Relaxed point defects in SrBa4O10 (I4/m)

Each is one defect in a periodic cell, named by the atoms that it adds and removes. Nearby atoms may have rearranged, and its site needn't be the most stable one. Unless it was free, the lattice is the bulk crystal's, which may come from another functional.

O in place of one Sr atom (Ba16O41Sr3, charge +1, atomic moments summing to 2.6 μB), loosely relaxed in r2SCAN:
60
Lattice="0 8.3987 -6.8316 8.3987 0 -6.8316 -8.3987 0 -6.8316" pbc="T T T"
Ba 0.81 5.889 -17.06
Ba -2.52 7.582 -17.104
O -0.008 8.396 -16.262
O 0.702 5.964 -14.411
O -2.516 7.681 -14.428
O -0.899 2.69 -14.343
O 6.861 7.657 -14.173
Ba 1.612 3.299 -13.665
Ba -1.798 5.175 -13.683
Ba 3.197 6.626 -13.672
Ba -5.093 6.716 -13.674
Sr -0.02 8.383 -13.669
O 5.691 7.461 -13.245
O -0.895 2.808 -12.906
O -4.239 4.207 -12.913
O 4.156 4.173 -12.907
O 0.705 5.941 -12.924
O -2.463 7.687 -12.941
O 0 8.391 -11.098
O -3.405 1.753 -10.999
O 4.99 1.792 -10.961
O -6.63 3.408 -10.994
O 1.791 3.384 -10.979
O 6.611 5.021 -11.024
O -5.017 6.62 -10.979
O 3.404 6.597 -11.016
O -0.002 0.01 -10.915
O -1.842 5.014 -10.943
Ba -0.836 2.534 -10.267
Ba 0.794 5.88 -10.27
Ba -2.518 7.582 -10.34
Ba 2.508 0.811 -10.209
Sr -4.22 4.203 -10.228
Sr 4.179 4.195 -10.242
O -0.022 8.395 -9.613
O 5.021 1.717 -9.476
O -3.422 1.803 -9.517
O -6.62 3.392 -9.508
O 1.755 3.411 -9.493
O 6.572 5.009 -9.539
O -1.809 5.068 -9.454
O -4.97 6.615 -9.488
O 3.371 6.622 -9.527
O 2.525 0.739 -7.571
O -0.755 2.4 -7.571
O -4.222 4.194 -7.573
O 4.158 4.196 -7.581
O -5.873 0.831 -7.519
O 0.821 5.763 -7.52
O 7.682 0.176 -6.937
Ba 5.111 1.727 -6.806
Ba -3.293 1.75 -6.838
Ba 1.752 3.207 -6.828
Ba -1.696 4.915 -6.812
O 2.394 0.705 -6.092
O -5.878 0.825 -6.138
O -0.766 2.425 -6.082
O 0.804 5.84 -6.141
Ba 2.501 0.807 -3.435
Ba -0.823 2.52 -3.367
